Relaxed surfaces of Ga2Ge5Ni4 (R3m)

Miller indices refer to the conventional cell with roughly a = 4.0 Å, c = 34.5 Å. A slab's termination, or an adsorbate's site, needn't be the most stable one. Unless it was free, the lattice is the bulk crystal's, which may come from another functional.

A (0001) slab (Ga2Ge5Ni4), relaxed in r2SCAN with the first 6 atoms held:
11
Lattice="4.0234 0 0 -2.0117 3.4843 0 0 0 23.8622" pbc="T T F"
Ge 0 0 5.684
Ni 2.012 1.161 6.721
Ga 0 2.323 7.298
Ni 0 0 8.19
Ga 2.012 1.161 9.119
Ge 0 0 10.608
Ni 2.012 1.161 11.561
Ge 0 2.323 12.286
Ge 2.012 1.161 14.02
Ni 0 2.323 14.697
Ge 0 0 15.529

A (0001) slab (Ga2Ge5Ni4), relaxed in r2SCAN with the first 5 atoms held:
11
Lattice="4.0234 0 0 -2.0117 3.4843 0 0 0 23.8622" pbc="T T F"
Ge 0 0 5.818
Ni 0 2.323 6.641
Ge 2.012 1.161 7.344
Ge 0 2.323 9.028
Ni 2.012 1.161 9.848
Ge 0 0 10.765
Ga 2.012 1.161 12.267
Ni 0 0 13.187
Ga 0 2.323 14.086
Ni 2.012 1.161 14.664
Ge 0 0 15.699

A (0001) slab with H added as an adsorbate (Ga6Ge15HNi12), relaxed in r2SCAN with the first 15 atoms held:
34
Lattice="0 6.9687 0 -6.0351 3.4843 0 0 0 23.8622" pbc="T T F"
Ge 0 0 5.818
Ge -2.012 3.484 5.818
Ge -4.023 6.969 5.818
Ni -4.023 2.323 6.641
Ni 0 2.323 6.641
Ni -2.012 5.807 6.641
Ge -2.012 1.161 7.344
Ge -4.023 4.646 7.344
Ge 0 4.646 7.344
Ge -4.023 2.323 9.028
Ge 0 2.323 9.028
Ge -2.012 5.807 9.028
Ni -2.012 1.161 9.848
Ni -4.023 4.646 9.848
Ni 0 4.646 9.848
Ge -2.012 3.485 10.811
Ge -4.019 6.969 10.802
Ge -0.004 6.969 10.802
Ga -2.012 1.176 12.277
Ga -4.027 4.643 12.265
Ga -6.031 8.127 12.265
Ni -2.012 3.485 13.241
Ni -4.015 6.97 13.227
Ni -0.008 6.97 13.227
Ga -2.012 5.83 14.037
Ga 0 2.314 14.08
Ga -4.024 9.282 14.08
Ni -4.008 4.632 14.645
Ni -0.015 4.632 14.645
Ni -2.012 8.121 14.718
Ge -2.012 3.652 15.808
Ge -4.078 6.93 15.758
Ge -5.98 10.415 15.758
H -2.012 1.842 16.112

A (0001) slab with H added as an adsorbate (Ga6Ge15HNi12), relaxed in r2SCAN with the first 15 atoms held:
34
Lattice="0 6.9687 0 -6.0351 3.4843 0 0 0 23.8622" pbc="T T F"
Ge 0 0 5.818
Ge -2.012 3.484 5.818
Ge -4.023 6.969 5.818
Ni -4.023 2.323 6.641
Ni 0 2.323 6.641
Ni -2.012 5.807 6.641
Ge -2.012 1.161 7.344
Ge -4.023 4.646 7.344
Ge 0 4.646 7.344
Ge -4.023 2.323 9.028
Ge 0 2.323 9.028
Ge -2.012 5.807 9.028
Ni -2.012 1.161 9.848
Ni -4.023 4.646 9.848
Ni 0 4.646 9.848
Ge 0 0 10.808
Ge -2.013 3.485 10.802
Ge -4.023 6.969 10.808
Ga -4.029 4.649 12.27
Ga -0.002 4.649 12.266
Ga -2.015 8.13 12.266
Ni -2.024 3.492 13.226
Ni -4.021 6.971 13.238
Ni 0 6.965 13.238
Ga -4.02 2.335 14.085
Ga -6.033 5.806 14.055
Ga -2.02 5.799 14.085
Ni -2.003 1.156 14.645
Ni -6.026 8.125 14.645
Ni -4.025 4.647 14.704
Ge -1.947 3.447 15.759
Ge -0.071 6.931 15.79
Ge -4.026 7.049 15.79
H -4.365 4.843 16.15

A (0001) slab with H added as an adsorbate (Ga6Ge15HNi12), relaxed in r2SCAN with the first 15 atoms held:
34
Lattice="0 6.9687 0 -6.0351 3.4843 0 0 0 23.8622" pbc="T T F"
Ge 0 0 5.818
Ge -2.012 3.484 5.818
Ge -4.023 6.969 5.818
Ni -4.023 2.323 6.641
Ni 0 2.323 6.641
Ni -2.012 5.807 6.641
Ge -2.012 1.161 7.344
Ge -4.023 4.646 7.344
Ge 0 4.646 7.344
Ge -4.023 2.323 9.028
Ge 0 2.323 9.028
Ge -2.012 5.807 9.028
Ni -2.012 1.161 9.848
Ni -4.023 4.646 9.848
Ni 0 4.646 9.848
Ge 0 0 10.797
Ge -2.012 3.484 10.796
Ge -4.023 6.969 10.796
Ga -2.013 1.162 12.269
Ga -4.022 4.646 12.269
Ga 0 4.644 12.269
Ni 0 0 13.216
Ni -2.012 3.484 13.21
Ni -4.023 6.969 13.21
Ga -3.985 2.301 14.12
Ga 0 2.367 14.12
Ga -2.05 5.785 14.12
Ni -1.976 1.141 14.653
Ni -4.06 4.625 14.653
Ni 0 4.688 14.653
Ge 0 0 15.636
Ge -2.012 3.484 15.756
Ge -4.023 6.969 15.756
H 0 0 17.164

A (0001) slab with CO added as an adsorbate (CGa6Ge15Ni12O), relaxed in r2SCAN with the first 15 atoms held:
35
Lattice="0 6.9687 0 -6.0351 3.4843 0 0 0 23.8622" pbc="T T F"
Ge 0 0 5.818
Ge -2.012 3.484 5.818
Ge -4.023 6.969 5.818
Ni -4.023 2.323 6.641
Ni 0 2.323 6.641
Ni -2.012 5.807 6.641
Ge -2.012 1.161 7.344
Ge -4.023 4.646 7.344
Ge 0 4.646 7.344
Ge -4.023 2.323 9.028
Ge 0 2.323 9.028
Ge -2.012 5.807 9.028
Ni -2.012 1.161 9.848
Ni -4.023 4.646 9.848
Ni 0 4.646 9.848
Ge -0.008 0.005 10.804
Ge -2.011 3.475 10.804
Ge -4.015 6.973 10.804
Ga -4.023 4.645 12.244
Ga -6.034 8.13 12.244
Ga -2.011 1.161 12.306
Ni -2.011 3.462 13.243
Ni -4.003 6.979 13.243
Ni -0.018 6.979 13.243
Ga -3.989 2.303 14.015
Ga -0.032 2.303 14.014
Ga -2.011 5.845 14.015
Ni -4.023 4.645 14.611
Ni -6.034 8.129 14.611
Ni -2.01 1.161 14.943
Ge -5.808 3.353 15.763
Ge -2.011 3.743 15.763
Ge -4.248 6.838 15.763
C -2.008 1.159 16.702
O -2.008 1.159 17.853

A (0001) slab with CO added as an adsorbate (CGa6Ge15Ni12O), relaxed in r2SCAN with the first 18 atoms held:
35
Lattice="0 6.9687 0 -6.0351 3.4843 0 0 0 23.8622" pbc="T T F"
Ge 0 0 5.684
Ge -2.012 3.484 5.684
Ge -4.023 6.969 5.684
Ni -2.012 1.161 6.721
Ni -4.023 4.646 6.721
Ni 0 4.646 6.721
Ga -4.023 2.323 7.298
Ga 0 2.323 7.298
Ga -2.012 5.807 7.298
Ni 0 0 8.19
Ni -2.012 3.484 8.19
Ni -4.023 6.969 8.19
Ga -2.012 1.161 9.119
Ga -4.023 4.646 9.119
Ga 0 4.646 9.119
Ge 0 0 10.608
Ge -2.012 3.484 10.608
Ge -4.023 6.969 10.608
Ni -1.976 1.183 11.582
Ni 0 4.604 11.582
Ni -4.06 4.667 11.582
Ge -4.024 2.323 12.259
Ge -2.012 5.807 12.259
Ge 0 2.323 12.457
Ge -1.936 1.204 14.041
Ge -4.097 4.688 14.041
Ge -6.034 8.044 14.041
Ni -4.022 2.323 14.622
Ni -2.011 5.807 14.622
Ni -6.034 5.807 15.125
Ge -2.163 3.572 15.612
Ge -3.872 7.056 15.61
Ge -6.034 10.278 15.611
C -6.034 5.807 16.905
O -6.034 5.808 18.053
